Relaxed crystal structures

BaCr2RuO6 (P312), relaxed in r2SCAN+U:
{"group": "P312", "cell": {"a": 5.404, "c": 5.116}, "sites": [["Ba", "1a", 0, 0, 0], ["Cr", "1c", "1/3", "2/3", 0], ["Cr", "1f", "2/3", "1/3", 0.5], ["Ru", "1d", "1/3", "2/3", 0.5], ["O", "6l", 0.0145, 0.4146, 0.2662]]}

BaCr2RuO6 (Cmcm), relaxed in r2SCAN+U:
{"group": "Cmcm", "cell": {"a": 9.045, "b": 5.057, "c": 12.375}, "sites": [["Ba", "4c", 0, 0.6825, 0.25], ["Ru", "4a", 0, 0, 0], ["Cr", "8e", 0.3322, 0, 0], ["O", "8f", 0, 0.3332, 0.0838], ["O", "16h", 0.1712, 0.8354, 0.0838]]}

BaCr2RuO6 (C2/m), relaxed in r2SCAN+U:
{"group": "C2/m", "cell": {"a": 20.54, "b": 3.949, "c": 5.778, "beta": 98.11}, "sites": [["Ba", "4i", 0.0724, 0.5, 0.2866], ["Ru", "4i", 0.0674, 0, 0.7837], ["Cr", "4i", 0.2079, 0, 0.8539], ["Cr", "4i", 0.2074, 0, 0.3536], ["O", "2a", 0, 0, 0], ["O", "2c", 0, 0, 0.5], ["O", "4i", 0.0642, 0.5, 0.7824], ["O", "4i", 0.1412, 0, 0.0644], ["O", "4i", 0.141, 0, 0.5762], ["O", "4i", 0.2265, 0.5, 0.8597], ["O", "4i", 0.2241, 0.5, 0.3655]]}

BaCr2RuO6 (C2/m), relaxed in r2SCAN+U:
{"group": "C2/m", "cell": {"a": 5.056, "b": 9.049, "c": 6.465, "beta": 106.66}, "sites": [["Ba", "2d", 0.5, 0, 0.5], ["Ru", "2a", 0, 0, 0], ["Cr", "4g", 0, 0.3322, 0], ["O", "4i", 0.7282, 0, 0.1675], ["O", "8j", 0.2259, 0.1712, 0.1673]]}

BaCr2RuO6 (P-1), relaxed in r2SCAN+U:
{"group": "P-1", "cell": {"a": 10.46, "b": 7.889, "c": 5.781, "alpha": 89.95, "beta": 97.59, "gamma": 79.09}, "sites": [["Ba", "2i", 0.1443, 0.9609, 0.2841], ["Ba", "2i", 0.1447, 0.4662, 0.2841], ["Ru", "2i", 0.1316, 0.2169, 0.7815], ["Cr", "2i", 0.1321, 0.7173, 0.7829], ["Cr", "2i", 0.4141, 0.1458, 0.8533], ["Cr", "2i", 0.415, 0.6466, 0.8554], ["Cr", "2i", 0.4115, 0.1456, 0.3507], ["Ru", "2i", 0.4121, 0.6473, 0.3568], ["O", "2i", 0.0015, 0.2503, 0.9987], ["O", "2i", 0.001, 0.2505, 0.5038], ["O", "2i", 0.1266, 0.9714, 0.7805], ["O", "2i", 0.1282, 0.4644, 0.781], ["O", "2i", 0.2803, 0.1776, 0.0625], ["O", "2i", 0.2774, 0.6817, 0.0502], ["O", "2i", 0.2802, 0.1783, 0.5762], ["O", "2i", 0.2805, 0.6816, 0.5881], ["O", "2i", 0.4547, 0.8868, 0.8619], ["O", "2i", 0.4492, 0.3876, 0.8637], ["O", "2i", 0.4485, 0.8906, 0.3687], ["O", "2i", 0.4402, 0.3866, 0.3589]]}

BaCr2RuO6 (P2/m), relaxed in r2SCAN+U:
{"group": "P2/m", "cell": {"a": 5.108, "b": 8.864, "c": 6.507, "beta": 105.4}, "sites": [["Ba", "1g", 0.5, 0, 0.5], ["Ba", "1f", 0, 0.5, 0.5], ["Ru", "2i", 0, 0.335, 0], ["Cr", "1a", 0, 0, 0], ["Cr", "1e", 0.5, 0.5, 0], ["Cr", "2j", 0.5, 0.166, 0], ["O", "2m", 0.7173, 0, 0.1632], ["O", "2n", 0.2343, 0.5, 0.1777], ["O", "4o", 0.2216, 0.167, 0.1662], ["O", "4o", 0.7223, 0.3368, 0.1667]]}

BaCr2TiO6 (Cmcm), relaxed in r2SCAN+U:
{"group": "Cmcm", "cell": {"a": 8.812, "b": 5.109, "c": 12.538}, "sites": [["Ba", "4c", 0, 0.649, 0.25], ["Ti", "4a", 0, 0, 0], ["Cr", "8e", 0.3314, 0, 0], ["O", "8f", 0, 0.3307, 0.0817], ["O", "16h", 0.1632, 0.834, 0.0831]]}

BaCr2RuO6 (Ama2), relaxed in r2SCAN+U:
{"group": "Ama2", "cell": {"a": 12.471, "b": 5.189, "c": 8.782}, "sites": [["Ba", "4b", 0.25, 0.1623, 0.167], ["Ru", "4a", 0, 0, 0.0009], ["Cr", "4a", 0, 0, 0.3368], ["Cr", "4a", 0, 0, 0.6727], ["O", "8c", 0.0823, 0.3384, 0.0039], ["O", "8c", 0.0831, 0.8298, 0.1698], ["O", "8c", 0.085, 0.8262, 0.8356]]}

BaCr2RuO6 (Pnma), relaxed in r2SCAN+U:
{"group": "Pnma", "cell": {"a": 10.059, "b": 12.548, "c": 8.886}, "sites": [["Ba", "4c", 0.0477, 0.25, 0.2266], ["Ba", "4c", 0.2961, 0.25, 0.7527], ["Cr", "8d", 0.1242, 0.5018, 0.0868], ["Cr", "8d", 0.1313, 0.501, 0.7636], ["Ru", "8d", 0.1071, 0.0002, 0.4314], ["O", "8d", 0.0345, 0.5832, 0.2515], ["O", "8d", 0.0421, 0.5835, 0.9228], ["O", "8d", 0.0505, 0.5947, 0.5979], ["O", "8d", 0.1985, 0.0796, 0.2644], ["O", "8d", 0.2052, 0.0829, 0.5946], ["O", "8d", 0.2191, 0.0811, 0.9256]]}
